Relaxed surfaces of Mg2Ni9Fe3P7 (P-6)

Miller indices refer to the conventional cell with roughly a = 9.1 Å, c = 3.5 Å. A slab's termination, or an adsorbate's site, needn't be the most stable one. Unless it was free, the lattice is the bulk crystal's, which may come from another functional.

A (12-31) slab (12 Fe, 8 Mg, 36 Ni and 28 P atoms, net moment 0.3 μB), relaxed in RPBE with the first 42 atoms held:
84
Lattice="9.818 0 0 -1.6257 11.4977 0 0 0 22.6558" pbc="T T F"
P 8.278 0.596 9.457
Ni 1.527 6.82 9.543
P 2.562 8.844 9.618
P 5.854 6.943 9.746
Ni 4.727 4.87 9.775
Fe 0.347 4.428 9.939
Ni 0.522 1.607 10.015
Mg 5.243 9.697 9.989
Ni 8.049 2.764 10.102
Ni 6.143 1.039 10.208
Ni 2.292 11.119 10.172
Ni 7.776 8.012 10.322
Ni 8.044 10.566 10.275
Mg 3.278 2.437 10.368
Fe 7.419 5.355 10.528
P 2.657 5.185 10.623
Ni 3.829 7.204 10.626
Fe 0.436 9.022 10.644
P 5.946 3.304 10.732
P -0.325 6.673 10.756
P 1.881 0.032 10.902
P -0.229 3.021 11.754
Ni 2.838 9.244 11.84
P 3.873 11.268 11.915
P 7.165 9.368 12.042
Ni 6.038 7.295 12.071
Fe 1.658 6.852 12.236
Mg 8.18 0.624 12.286
Ni 1.833 4.031 12.312
Ni -0.458 5.188 12.399
Ni 5.228 2.046 12.469
Ni 7.454 3.464 12.504
Ni 1.163 1.493 12.572
Ni -0.731 10.437 12.619
Mg 4.589 4.862 12.665
Fe -1.088 7.779 12.825
P 3.968 7.61 12.92
Ni 5.14 9.628 12.923
Fe 1.747 11.447 12.94
P 7.257 5.728 13.029
P 0.986 9.097 13.052
P 3.192 2.456 13.199
P 5.276 9.695 7.109
P 1.166 6.463 7.297
Ni 0.233 4.455 7.37
P 4.596 4.504 7.433
Ni 3.491 2.562 7.707
Mg 3.902 7.277 7.708
Ni 6.747 0.351 7.817
Fe 8.89 2.041 7.838
Ni 7.24 10.593 7.873
Ni 6.424 5.625 8.018
Ni 6.607 8.163 8.033
Ni 0.963 8.639 7.979
Ni 3.259 10.125 7.978
P 1.33 2.693 8.134
Mg 0.368 11.438 8.108
P 8.101 4.224 8.262
Ni 2.536 4.816 8.301
P 4.686 0.881 8.358
Fe 6.047 2.981 8.355
Fe -0.886 6.555 8.444
P -1.127 9.057 8.476
Ni 5.697 0.174 14.216
P 1.064 5.479 14.158
P 6.824 2.201 14.344
Ni 7.377 9.68 14.4
P 0.331 0.279 14.46
Ni 3.179 6.377 14.526
Fe 2.989 9.267 14.494
Mg -0.29 3.038 14.583
Ni 6.512 4.421 14.681
Ni 8.726 5.971 14.724
Ni 0.903 7.628 14.695
Ni 2.514 3.95 14.78
Ni 8.048 0.472 14.946
Ni 2.202 1.371 14.899
Mg 5.945 7.263 14.93
Fe 0.336 10.194 14.911
Fe 4.661 2.54 14.984
P 5.254 9.996 15.229
P 8.664 8.128 15.311
P 2.178 11.427 15.374
P 4.483 4.816 15.487

A (12-31) slab with C added as an adsorbate (1 C, 12 Fe, 8 Mg, 36 Ni and 28 P atoms, net moment 2.9 μB), relaxed in RPBE with the first 48 atoms held:
85
Lattice="9.818 0 0 -1.6257 11.4977 0 0 0 22.6558" pbc="T T F"
P 4.483 4.816 5.919
P 2.178 11.427 6.031
P 8.664 8.128 6.095
P 5.254 9.996 6.177
Fe 4.661 2.54 6.422
Ni 8.048 0.472 6.46
Ni 2.202 1.371 6.507
Mg 5.945 7.263 6.476
Fe 0.336 10.194 6.495
Ni 2.514 3.95 6.626
Ni 6.512 4.421 6.725
Ni 8.726 5.971 6.681
Ni 0.903 7.628 6.711
Mg -0.29 3.038 6.822
P 0.331 0.279 6.946
Ni 3.179 6.377 6.88
Fe 2.989 9.267 6.912
Ni 7.377 9.68 7.006
P 6.824 2.201 7.062
Ni 5.697 0.174 7.19
P 1.064 5.479 7.248
P 3.192 2.456 8.207
P 7.257 5.728 8.377
P 0.986 9.097 8.353
P 3.968 7.61 8.486
Ni 5.14 9.628 8.483
Fe 1.747 11.447 8.465
Fe -1.088 7.779 8.581
Mg 4.589 4.862 8.741
Ni 1.163 1.493 8.834
Ni -0.731 10.437 8.787
Ni 5.228 2.046 8.937
Ni 7.454 3.464 8.901
Ni -0.458 5.188 9.007
Mg 8.18 0.624 9.12
Ni 1.833 4.031 9.094
Fe 1.658 6.852 9.17
Ni 6.038 7.295 9.334
P 7.165 9.368 9.363
P 3.873 11.268 9.491
Ni 2.838 9.244 9.566
P -0.229 3.021 9.652
P 1.881 0.032 10.504
P 5.946 3.304 10.674
P -0.325 6.673 10.65
P 2.657 5.185 10.782
Ni 3.829 7.204 10.78
Fe 0.436 9.022 10.762
Fe 7.396 5.364 10.859
Mg 3.254 2.436 11.026
Ni 7.767 8.025 11.086
Ni 8.097 10.56 11.12
Ni 6.173 1.043 11.166
Ni 2.305 11.144 11.219
Ni 8.026 2.823 11.316
Ni 0.527 1.632 11.392
Fe 0.387 4.404 11.408
Mg 5.238 9.695 11.484
Ni 4.685 4.84 11.625
P 5.853 6.915 11.689
Ni 1.548 6.774 11.839
P 2.534 8.852 11.826
P 8.293 0.583 11.932
Fe -0.897 6.554 12.931
P -1.152 9.049 12.932
P 4.653 0.89 13.006
P 8.105 4.265 13.036
Fe 5.98 2.959 13.127
Ni 2.511 4.807 13.129
P 1.329 2.702 13.242
Mg 0.348 11.434 13.285
Ni 6.407 5.598 13.394
Ni 6.588 8.149 13.398
Ni 0.93 8.601 13.418
Ni 3.289 10.175 13.418
Ni 7.185 10.581 13.502
Fe 8.932 1.946 13.618
Ni 6.744 0.504 13.719
Ni 3.456 2.551 13.696
Mg 3.891 7.284 13.697
Ni 0.186 4.424 14.009
P 4.572 4.498 13.991
P 1.131 6.437 14.087
C 7.275 2.297 14.165
P 5.259 9.711 14.329

A (12-31) slab with C added as an adsorbate (1 C, 12 Fe, 8 Mg, 36 Ni and 28 P atoms, net moment 1.8 μB), relaxed in RPBE with the first 47 atoms held:
85
Lattice="9.818 0 0 -1.6257 11.4977 0 0 0 22.6558" pbc="T T F"
P 5.276 9.695 5.859
P 1.166 6.463 6.047
Ni 0.233 4.455 6.12
P 4.596 4.504 6.183
Ni 3.491 2.562 6.457
Mg 3.902 7.277 6.458
Ni 6.747 0.351 6.567
Fe 8.89 2.041 6.588
Ni 7.24 10.593 6.623
Ni 0.963 8.639 6.729
Ni 3.259 10.125 6.728
Ni 6.424 5.625 6.768
Ni 6.607 8.163 6.783
P 1.33 2.693 6.884
Mg 0.368 11.438 6.858
P 8.101 4.224 7.012
P 4.686 0.881 7.108
Fe 6.047 2.981 7.105
Ni 2.536 4.816 7.051
Fe -0.886 6.555 7.194
P -1.127 9.057 7.226
P 8.278 0.596 8.207
Ni 1.527 6.82 8.293
P 2.562 8.844 8.368
Ni 4.727 4.87 8.525
P 5.854 6.943 8.496
Fe 0.347 4.428 8.689
Mg 5.243 9.697 8.739
Ni 0.522 1.607 8.765
Ni 8.049 2.764 8.852
Ni 2.292 11.119 8.922
Ni 6.143 1.039 8.958
Ni 8.044 10.566 9.025
Mg 3.278 2.437 9.118
Ni 7.776 8.012 9.072
Fe 7.419 5.355 9.278
P 2.657 5.185 9.373
Ni 3.829 7.204 9.376
Fe 0.436 9.022 9.394
P 5.946 3.304 9.482
P -0.325 6.673 9.506
P 1.881 0.032 9.652
P -0.229 3.021 10.504
Ni 2.838 9.244 10.59
P 3.873 11.268 10.665
Ni 6.038 7.295 10.821
P 7.165 9.368 10.792
Mg 8.18 0.64 11.033
Ni 1.796 4.014 11.009
Fe 1.666 6.834 11.027
Ni -0.45 5.194 11.139
Ni 5.26 2.02 11.186
Ni 1.167 1.5 11.297
Ni 7.472 3.444 11.259
Ni -0.783 10.495 11.334
Mg 4.573 4.862 11.459
Fe -1.003 7.857 11.523
Fe 1.757 11.467 11.627
P 3.975 7.606 11.672
Ni 5.148 9.656 11.673
P 7.279 5.736 11.811
P 0.987 9.087 11.783
P 3.177 2.44 11.928
P 1.058 5.458 12.896
Ni 5.694 0.174 12.959
P 6.818 2.21 13.087
Ni 7.363 9.698 13.138
P 0.32 0.304 13.199
Mg -0.281 3.054 13.32
Fe 3.014 9.18 13.326
Ni 6.502 4.425 13.424
Ni 2.58 4.005 13.451
Ni 8.76 6.01 13.453
Ni 3.191 6.528 13.483
Ni 2.197 1.381 13.626
Ni 0.946 7.643 13.563
Fe 0.304 10.207 13.605
Ni 8.04 0.493 13.697
Fe 4.662 2.533 13.711
Mg 5.976 7.274 13.673
P 8.636 8.141 14.045
P 5.252 10.026 13.978
P 2.167 11.423 14.058
P 4.501 4.804 14.286
C 2.551 7.994 14.473

A (12-31) slab (12 Fe, 8 Mg, 36 Ni and 28 P atoms, net moment 0.3 μB), relaxed in RPBE with the first 48 atoms held:
84
Lattice="9.818 0 0 -1.6257 11.4977 0 0 0 22.6558" pbc="T T F"
P 4.483 4.816 5.919
P 2.178 11.427 6.031
P 8.664 8.128 6.095
P 5.254 9.996 6.177
Fe 4.661 2.54 6.422
Ni 8.048 0.472 6.46
Ni 2.202 1.371 6.507
Mg 5.945 7.263 6.476
Fe 0.336 10.194 6.495
Ni 2.514 3.95 6.626
Ni 6.512 4.421 6.725
Ni 8.726 5.971 6.681
Ni 0.903 7.628 6.711
Mg -0.29 3.038 6.822
P 0.331 0.279 6.946
Ni 3.179 6.377 6.88
Fe 2.989 9.267 6.912
Ni 7.377 9.68 7.006
P 6.824 2.201 7.062
Ni 5.697 0.174 7.19
P 1.064 5.479 7.248
P 3.192 2.456 8.207
P 7.257 5.728 8.377
P 0.986 9.097 8.353
P 3.968 7.61 8.486
Ni 5.14 9.628 8.483
Fe 1.747 11.447 8.465
Fe -1.088 7.779 8.581
Mg 4.589 4.862 8.741
Ni 1.163 1.493 8.834
Ni -0.731 10.437 8.787
Ni 5.228 2.046 8.937
Ni 7.454 3.464 8.901
Ni -0.458 5.188 9.007
Mg 8.18 0.624 9.12
Ni 1.833 4.031 9.094
Fe 1.658 6.852 9.17
Ni 6.038 7.295 9.334
P 7.165 9.368 9.363
P 3.873 11.268 9.491
Ni 2.838 9.244 9.566
P -0.229 3.021 9.652
P 1.881 0.032 10.504
P 5.946 3.304 10.674
P -0.325 6.673 10.65
P 2.657 5.185 10.782
Ni 3.829 7.204 10.78
Fe 0.436 9.022 10.762
Fe 7.406 5.347 10.903
Mg 3.26 2.425 11.054
Ni 7.767 8.024 11.089
Ni 8.081 10.571 11.118
Ni 6.148 1.051 11.166
Ni 2.304 11.126 11.237
Ni 8.045 2.819 11.281
Ni 0.543 1.636 11.39
Fe 0.383 4.391 11.419
Mg 5.235 9.702 11.491
Ni 4.692 4.867 11.607
P 5.853 6.919 11.691
Ni 1.542 6.763 11.84
P 2.529 8.835 11.821
P 8.277 0.603 11.962
Fe -0.898 6.539 12.942
P -1.132 9.041 12.929
P 4.688 0.874 13.039
Fe 6.04 2.971 13.045
P 8.081 4.227 13.143
Ni 2.529 4.785 13.111
P 1.33 2.678 13.28
Mg 0.37 11.417 13.289
Ni 6.399 5.61 13.412
Ni 6.6 8.149 13.395
Ni 0.951 8.597 13.432
Ni 3.248 10.118 13.448
Ni 7.225 10.572 13.514
Ni 6.74 0.34 13.58
Fe 8.87 2.055 13.552
Ni 3.489 2.539 13.717
Mg 3.888 7.266 13.703
Ni 0.219 4.44 14.011
P 4.582 4.482 13.967
P 1.155 6.435 14.096
P 5.27 9.69 14.326

A (12-31) slab with O added as an adsorbate (12 Fe, 8 Mg, 36 Ni, 1 O and 28 P atoms), relaxed in RPBE with the first 47 atoms held:
85
Lattice="9.818 0 0 -1.6257 11.4977 0 0 0 22.6558" pbc="T T F"
P 5.276 9.695 5.859
P 1.166 6.463 6.047
Ni 0.233 4.455 6.12
P 4.596 4.504 6.183
Ni 3.491 2.562 6.457
Mg 3.902 7.277 6.458
Ni 6.747 0.351 6.567
Fe 8.89 2.041 6.588
Ni 7.24 10.593 6.623
Ni 0.963 8.639 6.729
Ni 3.259 10.125 6.728
Ni 6.424 5.625 6.768
Ni 6.607 8.163 6.783
P 1.33 2.693 6.884
Mg 0.368 11.438 6.858
P 8.101 4.224 7.012
P 4.686 0.881 7.108
Fe 6.047 2.981 7.105
Ni 2.536 4.816 7.051
Fe -0.886 6.555 7.194
P -1.127 9.057 7.226
P 8.278 0.596 8.207
Ni 1.527 6.82 8.293
P 2.562 8.844 8.368
Ni 4.727 4.87 8.525
P 5.854 6.943 8.496
Fe 0.347 4.428 8.689
Mg 5.243 9.697 8.739
Ni 0.522 1.607 8.765
Ni 8.049 2.764 8.852
Ni 2.292 11.119 8.922
Ni 6.143 1.039 8.958
Ni 8.044 10.566 9.025
Mg 3.278 2.437 9.118
Ni 7.776 8.012 9.072
Fe 7.419 5.355 9.278
P 2.657 5.185 9.373
Ni 3.829 7.204 9.376
Fe 0.436 9.022 9.394
P 5.946 3.304 9.482
P -0.325 6.673 9.506
P 1.881 0.032 9.652
P -0.229 3.021 10.504
Ni 2.838 9.244 10.59
P 3.873 11.268 10.665
Ni 6.038 7.295 10.821
P 7.165 9.368 10.792
Mg 8.175 0.644 11.047
Ni 1.802 4.02 11.025
Fe 1.657 6.819 11.004
Ni 5.286 1.998 11.212
Ni -0.468 5.193 11.155
Ni 1.165 1.507 11.306
Ni 7.462 3.451 11.267
Ni -0.747 10.492 11.317
Mg 4.59 4.843 11.433
Fe -1.057 7.842 11.515
Fe 1.777 11.487 11.607
P 3.97 7.614 11.716
Ni 5.143 9.647 11.693
P 7.251 5.747 11.84
P 0.957 9.046 11.77
P 3.183 2.422 11.931
P 1.028 5.456 12.922
Ni 5.72 0.125 13.062
P 6.818 2.196 13.11
Ni 7.439 9.768 13.076
P 0.346 0.317 13.191
Ni 3.134 6.309 13.235
Fe 2.839 9.301 13.162
Mg -0.299 3.045 13.338
Ni 2.476 3.906 13.51
Ni 6.5 4.412 13.457
Ni 8.692 5.996 13.49
Ni 0.865 7.602 13.454
Ni 2.227 1.343 13.641
Fe 0.31 10.18 13.613
Fe 4.646 2.534 13.713
Ni 8.083 0.515 13.76
P 5.41 10.035 13.894
Mg 5.887 7.189 13.98
P 8.64 8.154 14.031
P 2.157 11.374 14.121
P 4.443 4.782 14.235
O 5.046 8.839 14.874

A (12-31) slab with O added as an adsorbate (12 Fe, 8 Mg, 36 Ni, 1 O and 28 P atoms, net moment 0.6 μB), relaxed in RPBE with the first 48 atoms held:
85
Lattice="9.818 0 0 -1.6257 11.4977 0 0 0 22.6558" pbc="T T F"
P 4.483 4.816 5.919
P 2.178 11.427 6.031
P 8.664 8.128 6.095
P 5.254 9.996 6.177
Fe 4.661 2.54 6.422
Ni 8.048 0.472 6.46
Ni 2.202 1.371 6.507
Mg 5.945 7.263 6.476
Fe 0.336 10.194 6.495
Ni 2.514 3.95 6.626
Ni 6.512 4.421 6.725
Ni 8.726 5.971 6.681
Ni 0.903 7.628 6.711
Mg -0.29 3.038 6.822
P 0.331 0.279 6.946
Ni 3.179 6.377 6.88
Fe 2.989 9.267 6.912
Ni 7.377 9.68 7.006
P 6.824 2.201 7.062
Ni 5.697 0.174 7.19
P 1.064 5.479 7.248
P 3.192 2.456 8.207
P 7.257 5.728 8.377
P 0.986 9.097 8.353
P 3.968 7.61 8.486
Ni 5.14 9.628 8.483
Fe 1.747 11.447 8.465
Fe -1.088 7.779 8.581
Mg 4.589 4.862 8.741
Ni 1.163 1.493 8.834
Ni -0.731 10.437 8.787
Ni 5.228 2.046 8.937
Ni 7.454 3.464 8.901
Ni -0.458 5.188 9.007
Mg 8.18 0.624 9.12
Ni 1.833 4.031 9.094
Fe 1.658 6.852 9.17
Ni 6.038 7.295 9.334
P 7.165 9.368 9.363
P 3.873 11.268 9.491
Ni 2.838 9.244 9.566
P -0.229 3.021 9.652
P 1.881 0.032 10.504
P 5.946 3.304 10.674
P -0.325 6.673 10.65
P 2.657 5.185 10.782
Ni 3.829 7.204 10.78
Fe 0.436 9.022 10.762
Fe 7.396 5.35 10.907
Mg 3.254 2.427 11.049
Ni 7.762 8.021 11.1
Ni 8.085 10.56 11.127
Ni 6.149 1.049 11.166
Ni 2.304 11.142 11.232
Ni 8.039 2.808 11.274
Ni 0.536 1.635 11.385
Fe 0.325 4.412 11.423
Mg 5.246 9.693 11.497
Ni 4.696 4.876 11.598
P 5.84 6.927 11.714
P 2.555 8.831 11.828
Ni 1.562 6.771 11.851
P 8.282 0.601 11.957
P 4.708 0.889 13.034
Fe 6.035 2.984 13.039
Ni 2.5 4.673 13.022
Fe -0.847 6.544 12.954
P -1.15 9.032 12.951
P 8.088 4.246 13.132
P 1.323 2.626 13.299
Mg 0.365 11.414 13.279
Ni 6.391 5.617 13.426
Ni 6.591 8.145 13.422
Ni 0.933 8.666 13.383
Ni 3.282 10.157 13.408
Ni 7.216 10.571 13.513
Ni 6.759 0.377 13.596
Fe 8.85 2.062 13.552
Ni 3.488 2.511 13.742
P 4.572 4.47 13.935
P 1.205 6.306 13.997
Mg 3.932 7.323 14.02
Ni 0.221 4.384 14.062
P 5.276 9.721 14.351
O 2.135 7.144 14.994

A (12-31) slab (12 Fe, 8 Mg, 36 Ni and 28 P atoms, net moment 0.2 μB), relaxed in RPBE with the first 47 atoms held:
84
Lattice="9.818 0 0 -1.6257 11.4977 0 0 0 22.6558" pbc="T T F"
P 5.276 9.695 5.859
P 1.166 6.463 6.047
Ni 0.233 4.455 6.12
P 4.596 4.504 6.183
Ni 3.491 2.562 6.457
Mg 3.902 7.277 6.458
Ni 6.747 0.351 6.567
Fe 8.89 2.041 6.588
Ni 7.24 10.593 6.623
Ni 0.963 8.639 6.729
Ni 3.259 10.125 6.728
Ni 6.424 5.625 6.768
Ni 6.607 8.163 6.783
P 1.33 2.693 6.884
Mg 0.368 11.438 6.858
P 8.101 4.224 7.012
P 4.686 0.881 7.108
Fe 6.047 2.981 7.105
Ni 2.536 4.816 7.051
Fe -0.886 6.555 7.194
P -1.127 9.057 7.226
P 8.278 0.596 8.207
Ni 1.527 6.82 8.293
P 2.562 8.844 8.368
Ni 4.727 4.87 8.525
P 5.854 6.943 8.496
Fe 0.347 4.428 8.689
Mg 5.243 9.697 8.739
Ni 0.522 1.607 8.765
Ni 8.049 2.764 8.852
Ni 2.292 11.119 8.922
Ni 6.143 1.039 8.958
Ni 8.044 10.566 9.025
Mg 3.278 2.437 9.118
Ni 7.776 8.012 9.072
Fe 7.419 5.355 9.278
P 2.657 5.185 9.373
Ni 3.829 7.204 9.376
Fe 0.436 9.022 9.394
P 5.946 3.304 9.482
P -0.325 6.673 9.506
P 1.881 0.032 9.652
P -0.229 3.021 10.504
Ni 2.838 9.244 10.59
P 3.873 11.268 10.665
Ni 6.038 7.295 10.821
P 7.165 9.368 10.792
Mg 8.179 0.638 11.038
Ni 1.804 4.008 11.019
Fe 1.684 6.818 11.01
Ni -0.445 5.195 11.149
Ni 5.264 2.016 11.19
Ni 1.153 1.496 11.306
Ni 7.471 3.448 11.262
Ni -0.776 10.489 11.338
Mg 4.584 4.845 11.434
Fe -1.029 7.846 11.507
Fe 1.757 11.483 11.6
P 3.97 7.624 11.701
Ni 5.15 9.669 11.668
P 7.279 5.739 11.817
P 0.975 9.068 11.772
P 3.174 2.421 11.932
P 1.07 5.477 12.915
Ni 5.691 0.171 12.968
P 6.824 2.197 13.093
Ni 7.376 9.684 13.145
P 0.318 0.281 13.207
Fe 2.987 9.27 13.232
Mg -0.286 3.039 13.332
Ni 3.188 6.367 13.292
Ni 6.515 4.414 13.437
Ni 0.921 7.63 13.448
Ni 2.514 3.936 13.498
Ni 8.743 6.002 13.471
Ni 2.194 1.353 13.632
Fe 0.327 10.185 13.608
Ni 8.041 0.47 13.705
Fe 4.658 2.533 13.704
Mg 5.955 7.266 13.684
P -1.133 8.152 14.046
P 5.255 9.995 13.983
P 2.163 11.411 14.085
P 4.479 4.796 14.237
